Relaxed surfaces of Mn3Al2Si3O12 (Ia-3d)

Miller indices refer to the conventional cell with roughly a = 11.6 Å. A slab's termination, or an adsorbate's site, needn't be the most stable one. Unless it was free, the lattice is the bulk crystal's, which may come from another functional.

A (110) slab (8 Al, 12 Mn, 48 O and 12 Si atoms), relaxed in RPBE with the first 32 atoms held:
80
Lattice="10.251 0 0 -3.4162 9.665 0 0 0 22.6497" pbc="T T F"
O 6.339 3.431 9.758
O 5.617 6.237 9.759
Si 4.27 0.605 10.279
O 3.301 1.959 10.336
Mn 4.264 4.227 10.276
Mn 7.687 5.438 10.279
O -1.594 7.711 10.337
Si -2.564 9.063 10.278
O 8.426 1.791 10.433
O 3.53 7.876 10.434
O 6.089 8.782 10.65
O 5.868 0.886 10.65
O 2.199 4.282 11.229
O -0.494 5.385 11.228
Al 1.707 2.418 11.325
Al 6.832 2.418 11.325
Al -0.001 7.25 11.325
Al 5.124 7.25 11.325
O 1.214 0.553 11.421
O 0.491 9.115 11.422
O 7.796 3.949 12
O 4.16 5.718 12
O 5.239 3.044 12.217
O 6.719 6.624 12.216
O 0.112 2.877 12.314
O 1.591 6.789 12.313
Mn 9.401 0.608 12.373
Si -0.856 4.23 12.371
Si 2.561 5.437 12.371
Mn 2.561 9.062 12.371
O 7.325 1.404 12.892
O 4.632 8.264 12.891
O 0.56 3.77 7.004
O 7.461 4.244 7.003
Al -1.089 4.541 7.335
O -0.528 6.239 7.289
O 5.645 7.332 7.31
O 6.077 2.058 7.453
Mn 1.089 1.887 7.755
O 5.037 4.547 7.808
Mn 1.337 5.45 7.783
O 9.265 1.524 7.971
Si 6.377 3.553 8.018
O 3.204 8.792 8.035
Mn 5.701 9.175 8.027
Si 5.019 6.162 8.197
O 3.302 6.222 8.314
Mn -0.727 7.941 8.272
Al 5.882 0.645 8.358
O -2.305 9.446 8.634
O 4.211 0.16 8.688
O -1.329 4.052 9.06
Si 2.709 7.597 9.107
O 1.136 7.164 9.336
Si 9.365 2.491 9.356
O 0.734 2.54 9.678
O -0.976 7.378 12.965
O 2.841 2.325 13.318
Si 7.656 7.321 13.296
Si 4.417 2.76 13.544
O -3.034 8.888 13.59
O -0.61 4.607 14.018
O 2.495 4.989 13.962
O 5.011 1.381 14.328
Al 4.166 5.468 14.305
Mn 0.99 3.11 14.36
Si 6.728 1.326 14.453
O 4.9 3.948 14.622
Mn 7.445 4.334 14.605
Si 4.667 8.381 14.631
O 7.568 6.369 14.687
Mn 3.055 0.582 14.831
O 3.329 9.376 14.842
Mn -0.6 6.784 14.899
O 4.362 6.888 15.197
O 7.352 2.496 15.34
Al -2.803 9.386 15.313
O 1.188 1.404 15.371
O -1.144 8.608 15.639
O 5.751 9.071 15.647

A (110) slab with H added as an adsorbate (8 Al, 1 H, 12 Mn, 48 O and 12 Si atoms, net moment 0.9 μB), relaxed in RPBE with the first 46 atoms held:
81
Lattice="10.251 0 0 -3.4162 9.665 0 0 0 22.6497" pbc="T T F"
O 0.56 3.77 5.754
O 7.461 4.244 5.753
O -0.528 6.239 6.039
Al -1.089 4.541 6.085
O 5.645 7.332 6.06
O 6.077 2.058 6.203
Mn 1.089 1.887 6.505
Mn 1.337 5.45 6.533
O 5.037 4.547 6.558
O 9.265 1.524 6.721
Si 6.377 3.553 6.768
O 3.204 8.792 6.785
Mn 5.701 9.175 6.777
Si 5.019 6.162 6.947
Mn -0.727 7.941 7.022
Al 5.882 0.645 7.108
O 3.302 6.222 7.064
O 4.211 0.16 7.438
O -2.305 9.446 7.384
O -1.329 4.052 7.81
Si 2.709 7.597 7.857
Si 9.365 2.491 8.106
O 1.136 7.164 8.086
O 0.734 2.54 8.428
O 6.339 3.431 8.508
O 5.617 6.237 8.509
Si 4.27 0.605 9.029
Mn 4.264 4.227 9.026
Mn 7.687 5.438 9.029
Si -2.564 9.063 9.028
O 3.301 1.959 9.086
O -1.594 7.711 9.087
O 8.426 1.791 9.183
O 3.53 7.876 9.184
O 5.868 0.886 9.4
O 6.089 8.782 9.4
O 2.199 4.282 9.979
O -0.494 5.385 9.978
Al 1.707 2.418 10.075
Al 6.832 2.418 10.075
Al -0.001 7.25 10.075
Al 5.124 7.25 10.075
O 1.214 0.553 10.171
O 0.491 9.115 10.172
O 7.796 3.949 10.75
O 4.16 5.718 10.75
O 5.216 3.049 10.793
O 6.764 6.658 10.818
O 1.648 6.931 10.832
Mn 9.284 0.674 10.945
Mn 2.706 8.868 10.912
O 0.113 2.824 11.046
Si 2.458 5.529 10.959
Si -0.841 4.205 11.079
O 7.299 1.243 11.558
O 4.662 8.274 11.724
O 2.768 2.196 11.757
O -0.926 7.464 11.753
Mn 2.493 0.069 11.909
Si 7.66 7.256 12.031
Si 4.344 2.628 12.103
O -2.888 8.874 12.369
O 2.29 5.065 12.546
O -0.688 4.557 12.711
O 4.944 1.234 12.774
Al 3.97 5.37 13.002
Si 6.595 1.207 13.098
Mn 0.916 3.216 13.223
O 4.625 3.803 13.235
Mn 7.417 4.231 13.279
O 7.546 6.275 13.349
Si 4.566 8.304 13.443
O 3.249 9.308 13.631
Mn -0.614 6.53 13.898
O 4.27 6.773 13.908
O 0.922 1.504 14.006
O 7.169 2.427 13.96
Al -2.915 9.503 14.113
O 5.704 8.954 14.385
O -1.491 8.536 14.731
H -0.902 8.994 15.351

A (100) slab (16 Al, 24 Mn, 96 O and 24 Si atoms, net moment 2 μB), relaxed in r2SCAN+U with the first 68 atoms held:
160
Lattice="11.6234 0 0 0 11.6234 0 0 0 25.9034" pbc="T T F"
O 9.855 0.409 10.946
O 1.769 5.403 10.946
O 7.581 6.22 10.946
O 4.043 11.215 10.946
O 0.553 1.769 11.09
O 11.071 4.043 11.09
O 5.259 7.581 11.09
O 6.364 9.855 11.09
Al 0 0 11.499
Al 5.812 0 11.499
Mn 2.906 1.453 11.499
Si 8.718 1.453 11.499
Si 2.906 4.359 11.499
Mn 8.718 4.359 11.499
Al 0 5.812 11.499
Al 5.812 5.812 11.499
Mn 2.906 7.265 11.499
Si 8.718 7.265 11.499
Si 2.906 10.171 11.499
Mn 8.718 10.171 11.499
O 5.259 1.769 11.908
O 6.364 4.043 11.908
O 0.553 7.581 11.908
O 11.071 9.855 11.908
O 7.581 0.409 12.051
O 4.043 5.403 12.051
O 9.855 6.22 12.051
O 1.769 11.215 12.051
O 9.27 2.497 12.636
O 2.353 3.315 12.636
O 8.165 8.309 12.636
O 3.458 9.126 12.636
Mn 0 2.906 12.952
Si 5.812 2.906 12.952
Si 0 8.718 12.952
Mn 5.812 8.718 12.952
O 11.215 0.553 13.268
O 0.409 5.259 13.268
O 6.22 6.364 13.268
O 5.403 11.071 13.268
O 3.315 1.137 13.852
O 8.309 4.675 13.852
O 2.497 6.949 13.852
O 9.126 10.486 13.852
O 6.949 2.353 13.996
O 4.675 3.458 13.996
O 10.486 8.165 13.996
O 1.137 9.27 13.996
Mn 1.453 0 14.405
Si 4.359 0 14.405
Mn 7.265 0 14.405
Si 10.171 0 14.405
Al 2.906 2.906 14.405
Al 8.718 2.906 14.405
Si 1.453 5.812 14.405
Mn 4.359 5.812 14.405
Si 7.265 5.812 14.405
Mn 10.171 5.812 14.405
Al 2.906 8.718 14.405
Al 8.718 8.718 14.405
O 1.137 2.353 14.813
O 10.486 3.458 14.813
O 4.675 8.165 14.813
O 6.949 9.27 14.813
O 9.126 1.137 14.957
O 2.497 4.675 14.957
O 8.309 6.949 14.957
O 3.315 10.486 14.957
Si 0 8.718 7.064
Mn 0 2.906 7.312
O 0.443 0.847 7.441
O 11.181 4.964 7.441
O 5.664 5.988 7.442
O 5.959 11.448 7.442
O 9.143 6.925 7.972
O 2.48 10.511 7.972
O 8.345 1.217 8.071
O 3.279 4.595 8.071
O 1.18 8.201 8.135
O 10.444 9.234 8.135
O 4.571 2.128 8.271
O 7.052 3.683 8.271
Mn 4.401 0.255 8.432
Mn 7.222 5.557 8.432
Si 1.432 0.047 8.474
Si 7.189 0.079 8.463
Si 4.435 5.733 8.463
Si 10.191 5.764 8.474
Mn 10.127 0.018 8.596
Mn 1.497 5.793 8.596
O 3.379 6.997 8.744
Al 8.695 8.594 8.693
Al 2.929 8.841 8.693
O 8.244 10.438 8.744
Al 3.034 2.92 8.766
Al 8.589 2.891 8.766
O 10.43 2.459 9.003
O 1.193 3.353 9.003
O 6.995 8.099 9.047
O 4.629 9.336 9.047
O 2.552 1.108 9.073
O 9.071 4.704 9.073
O 11.244 6.323 9.638
O 0.38 11.112 9.638
O 6.318 0.574 9.774
Mn 5.812 2.906 9.81
O 5.305 5.237 9.774
Mn 0 8.718 10.025
Si 5.812 8.718 9.981
Si 0 2.906 10.061
O 8.144 2.529 10.438
O 3.48 3.283 10.438
O 9.318 8.328 10.388
O 2.305 9.107 10.388
O 5.419 0.625 15.448
O 6.204 5.187 15.448
O 0.365 6.249 15.535
O 11.259 11.187 15.535
Mn 5.812 2.906 15.8
Si 5.812 8.718 15.817
Si 0 2.906 15.933
O 2.412 8.26 16.255
O 9.212 9.175 16.255
O 3.489 2.517 16.426
O 8.135 3.295 16.426
Mn 0 8.718 16.391
O 4.066 6.163 16.814
O 7.558 11.272 16.814
O 10.979 1.76 16.887
O 0.645 4.052 16.887
O 6.262 7.561 16.865
O 5.361 9.875 16.865
Al 5.765 0.01 17.077
Mn 8.856 1.402 17.135
Mn 2.768 4.41 17.135
Al 5.858 5.802 17.077
Al 11.619 0.093 17.323
Al 0.005 5.719 17.323
Si 2.968 7.249 17.431
Si 8.655 10.186 17.431
Mn 8.794 7.326 17.472
Mn 2.83 10.109 17.472
O 6.289 1.632 17.626
O 5.335 4.179 17.626
O 10.762 7.222 17.556
O 0.861 10.213 17.556
O 4.105 0.132 17.783
Si 3.286 1.559 17.816
Si 8.337 4.252 17.816
O 7.518 5.68 17.783
O 1.74 1.167 17.937
O 9.884 4.644 17.937
O 1.781 6.205 17.913
O 9.842 11.231 17.913
Si 5.812 2.906 18.504
O 3.777 8.214 18.486
O 7.847 9.221 18.486
Mn 5.812 8.718 18.576
O 4.264 2.408 18.984
O 7.359 3.404 18.984

A (110) slab (16 Al, 24 Mn, 96 O and 24 Si atoms), relaxed in r2SCAN+U with the first 76 atoms held:
160
Lattice="10.0662 0 0 -3.3554 9.4905 0 0 0 30.718" pbc="T T F"
O 7.177 4.209 11.351
O 4.567 5.281 11.351
O 0.74 0.87 11.929
O 0.938 8.621 11.929
O 3.254 1.759 12.109
O -1.576 7.732 12.109
O 8.287 1.935 12.211
O 3.457 7.556 12.211
Si 9.227 0.593 12.277
Mn -0.839 4.152 12.277
Mn 2.517 5.338 12.277
Si 2.517 8.897 12.277
O 1.212 3.379 12.789
O 0.466 6.111 12.789
O 5.773 2.535 12.891
O 5.971 6.955 12.891
Mn 2.517 0 13.304
Si 4.194 2.373 13.304
Mn 5.872 4.745 13.304
Si -2.517 7.118 13.304
O 3.822 3.915 13.718
O 7.922 5.575 13.718
O 8.962 0.104 13.819
O 2.782 9.386 13.819
Mn 7.55 1.779 14.332
Si 0.839 2.966 14.332
Si 0.839 6.525 14.332
Mn 4.194 7.711 14.332
O -0.74 3.405 14.397
O 2.417 6.085 14.397
O 3.929 1.281 14.499
O -2.251 8.209 14.499
O 1.104 1.385 14.679
O 0.573 8.105 14.679
O 6.812 3.694 15.257
O 4.932 5.797 15.257
Al 0 0 15.359
Al 5.033 0 15.359
Al -1.678 4.745 15.359
Al 3.355 4.745 15.359
O 1.779 3.694 15.461
O -0.101 5.797 15.461
O 6.137 1.385 16.039
O 5.607 8.105 16.039
O 8.962 1.281 16.219
O 2.782 8.209 16.219
O 4.294 3.405 16.321
O 7.45 6.085 16.321
Mn 2.517 1.779 16.386
Si 5.872 2.966 16.386
Si 5.872 6.525 16.386
Mn -0.839 7.711 16.386
O 3.929 0.104 16.899
O -2.251 9.386 16.899
O -1.212 3.915 17.001
O 2.889 5.575 17.001
Mn 7.55 0 17.414
Si -0.839 2.373 17.414
Mn 0.839 4.745 17.414
Si 2.517 7.118 17.414
O 0.74 2.535 17.827
O 0.938 6.955 17.827
O 6.245 3.379 17.929
O 5.499 6.111 17.929
Si 4.194 0.593 18.441
Mn 4.194 4.152 18.441
Mn 7.55 5.338 18.441
Si -2.517 8.897 18.441
O 3.254 1.935 18.507
O -1.576 7.556 18.507
O 8.287 1.759 18.609
O 3.457 7.732 18.609
O 5.773 0.87 18.789
O 5.971 8.621 18.789
O 2.144 4.209 19.367
O -0.466 5.281 19.367
O 7.254 1.202 6.839
O 5.812 8.027 7.139
O -1.297 6.847 7.388
Al -3.179 9.257 7.476
O -1.346 9.415 7.495
O 2.216 2.656 7.568
Mn 3.802 9.032 7.581
Mn 6.996 2.788 7.807
O -0.765 3.139 7.854
O 1.116 7.908 7.897
Mn -0.665 5.073 7.981
O 1.577 5.421 8.044
Si -0.494 8 8.095
Mn 5.521 6.3 8.16
O 4.278 1.032 8.298
Si 2.737 1.322 8.272
Al 2.517 4.067 8.489
O 3.544 7.301 8.65
O 4.231 4.62 8.665
O 7.09 4.788 8.652
O -0.196 0.743 8.816
Si 1.998 6.839 8.79
Si -0.746 2.264 9.207
O 7.772 2.136 9.671
O -0.693 8.14 9.701
O 2.208 1.242 9.817
Si 4.331 4.111 10.23
Si 7.439 5.317 10.164
O 6.444 6.678 10.194
Mn 4.344 0.764 10.34
O 5.22 2.808 10.334
O 2.683 3.785 10.348
O 1.53 6.633 10.321
O 0.164 2.943 10.365
O -1.049 5.663 10.418
Mn -2.504 8.891 10.387
O 6.253 0.528 11.188
Al 1.663 2.345 11.218
Al 6.78 2.318 11.201
Al -0.018 7.109 11.181
O 5.538 8.911 11.193
Al 5.077 7.163 11.365
Al 6.709 2.315 19.426
Al 1.734 2.326 19.468
Al 5.043 7.096 19.496
Al -0.027 7.186 19.495
O 1.205 0.526 19.559
O 0.524 8.944 19.563
O 4.063 5.619 20.194
Mn 2.586 8.836 20.293
O 0.312 2.855 20.416
O 5.239 2.991 20.356
O 6.6 6.442 20.355
O 7.891 3.565 20.527
Si -0.613 4.138 20.545
Si 2.496 5.327 20.519
O 1.521 6.689 20.51
Mn 9.478 0.66 20.693
O 7.105 1.3 20.938
O 4.391 8.143 20.922
O 2.802 2.06 21.023
O -1.158 7.549 21.271
Si 4.36 2.276 21.505
Si 7.375 7.079 21.639
Si 7.793 2.383 21.918
O 4.821 0.768 22.02
O -0.534 4.786 22.05
O 2.15 4.783 22.021
O 6.473 8.366 22.233
Mn -0.661 9.321 22.334
O 9.163 1.796 22.407
Mn 5.316 4.893 22.37
Si 4.817 8.004 22.504
Mn 0.802 6.296 22.604
Mn 2.107 2.921 22.727
O 4.203 3.219 22.803
O 7.315 6.02 22.862
O 7.11 3.379 23.002
O 4.587 6.565 23.092
Al 2.187 9.192 23.186
O 3.872 9.08 23.31
Al 8.302 4.681 23.361
O 0.926 8.088 23.396
O 2.082 1.321 23.452

A (100) slab (16 Al, 24 Mn, 96 O and 24 Si atoms), relaxed in r2SCAN+U with the first 76 atoms held:
160
Lattice="11.6234 0 0 0 11.6234 0 0 0 27.9919" pbc="T T F"
O 8.165 2.497 11.406
O 3.458 3.315 11.406
O 9.27 8.309 11.406
O 2.353 9.126 11.406
O 9.855 0.409 11.99
O 1.769 5.403 11.99
O 7.581 6.22 11.99
O 4.043 11.215 11.99
O 0.553 1.769 12.134
O 11.071 4.043 12.134
O 5.259 7.581 12.134
O 6.364 9.855 12.134
Al 0 0 12.543
Al 5.812 0 12.543
Mn 2.906 1.453 12.543
Si 8.718 1.453 12.543
Si 2.906 4.359 12.543
Mn 8.718 4.359 12.543
Al 0 5.812 12.543
Al 5.812 5.812 12.543
Mn 2.906 7.265 12.543
Si 8.718 7.265 12.543
Si 2.906 10.171 12.543
Mn 8.718 10.171 12.543
O 5.259 1.769 12.952
O 6.364 4.043 12.952
O 0.553 7.581 12.952
O 11.071 9.855 12.952
O 7.581 0.409 13.096
O 4.043 5.403 13.096
O 9.855 6.22 13.096
O 1.769 11.215 13.096
O 9.27 2.497 13.68
O 2.353 3.315 13.68
O 8.165 8.309 13.68
O 3.458 9.126 13.68
Mn 0 2.906 13.996
Si 5.812 2.906 13.996
Si 0 8.718 13.996
Mn 5.812 8.718 13.996
O 11.215 0.553 14.312
O 0.409 5.259 14.312
O 6.22 6.364 14.312
O 5.403 11.071 14.312
O 3.315 1.137 14.896
O 8.309 4.675 14.896
O 2.497 6.949 14.896
O 9.126 10.486 14.896
O 6.949 2.353 15.04
O 4.675 3.458 15.04
O 10.486 8.165 15.04
O 1.137 9.27 15.04
Mn 1.453 0 15.449
Si 4.359 0 15.449
Mn 7.265 0 15.449
Si 10.171 0 15.449
Al 2.906 2.906 15.449
Al 8.718 2.906 15.449
Si 1.453 5.812 15.449
Mn 4.359 5.812 15.449
Si 7.265 5.812 15.449
Mn 10.171 5.812 15.449
Al 2.906 8.718 15.449
Al 8.718 8.718 15.449
O 1.137 2.353 15.858
O 10.486 3.458 15.858
O 4.675 8.165 15.858
O 6.949 9.27 15.858
O 9.126 1.137 16.002
O 2.497 4.675 16.002
O 8.309 6.949 16.002
O 3.315 10.486 16.002
O 5.403 0.553 16.586
O 6.22 5.259 16.586
O 0.409 6.364 16.586
O 11.215 11.071 16.586
O 0 7.343 7.174
O 0 10.093 7.174
Si 0 8.718 7.948
Mn 5.812 8.718 8.332
O 0.755 0.834 8.43
O 10.869 4.978 8.43
Mn 0.858 6.101 8.474
O 5.429 6.596 8.464
O 6.195 10.839 8.464
Mn 10.766 11.335 8.474
O 8.011 1.391 8.928
O 3.612 4.421 8.928
O 8.919 6.918 9.106
O 1.187 8.35 9.135
O 10.436 9.086 9.135
O 2.704 10.517 9.106
Si 7.272 0.012 9.437
Si 4.351 5.799 9.437
Si 1.646 0.127 9.517
Si 9.977 5.685 9.517
Mn 7.156 6.011 9.629
Mn 4.467 11.424 9.629
Al 8.82 8.666 9.735
Al 2.803 8.769 9.735
Al 8.891 2.688 9.776
Al 2.733 3.124 9.776
O 2.876 1.307 9.88
O 8.747 4.505 9.88
O 3.247 6.931 9.855
O 8.376 10.505 9.855
O 6.98 8.271 10.041
O 4.644 9.165 10.041
O 10.498 2.287 10.092
O 1.126 3.525 10.092
O 6.206 0.59 10.671
O 5.417 5.222 10.671
O 10.961 6.289 10.712
O 0.662 11.146 10.712
Si 0 2.906 11.042
Mn 0 8.718 10.954
Si 5.812 8.718 11.106
Mn 5.812 2.906 11.177
Mn 0 8.718 16.833
Si 0 2.906 16.878
Mn 5.812 2.906 16.975
Si 5.812 8.718 16.953
O 2.234 8.259 17.275
O 9.39 9.177 17.275
O 3.318 2.366 17.397
O 8.306 3.446 17.397
O 11.08 1.799 17.935
O 0.543 4.013 17.935
O 6.319 7.525 17.915
O 5.305 9.91 17.915
O 1.623 0.115 18.13
O 10.001 5.697 18.13
Al 11.477 0.133 18.173
Al 0.146 5.679 18.173
Al 5.734 0.008 18.28
Al 5.89 5.804 18.28
O 3.94 6.139 18.304
O 7.683 11.297 18.304
Si 2.758 1.311 18.564
Si 8.866 4.5 18.564
Si 2.737 7.271 18.618
Mn 8.414 7.433 18.574
Mn 3.209 10.002 18.574
Si 8.887 10.164 18.618
O 6.133 1.695 18.726
O 5.49 4.116 18.726
O 3.976 0.278 18.962
O 7.647 5.533 18.962
O 1.415 6.389 19.083
O 10.209 11.046 19.083
Mn 8.279 1.809 19.155
Mn 3.344 4.002 19.155
O 1.899 2.268 19.584
O 9.725 3.544 19.584
Mn 0 2.906 19.713
O 3.165 8.377 19.667
O 8.459 9.058 19.667
Si 5.812 2.906 19.891
O 4.373 2.901 20.553
O 7.25 2.911 20.553
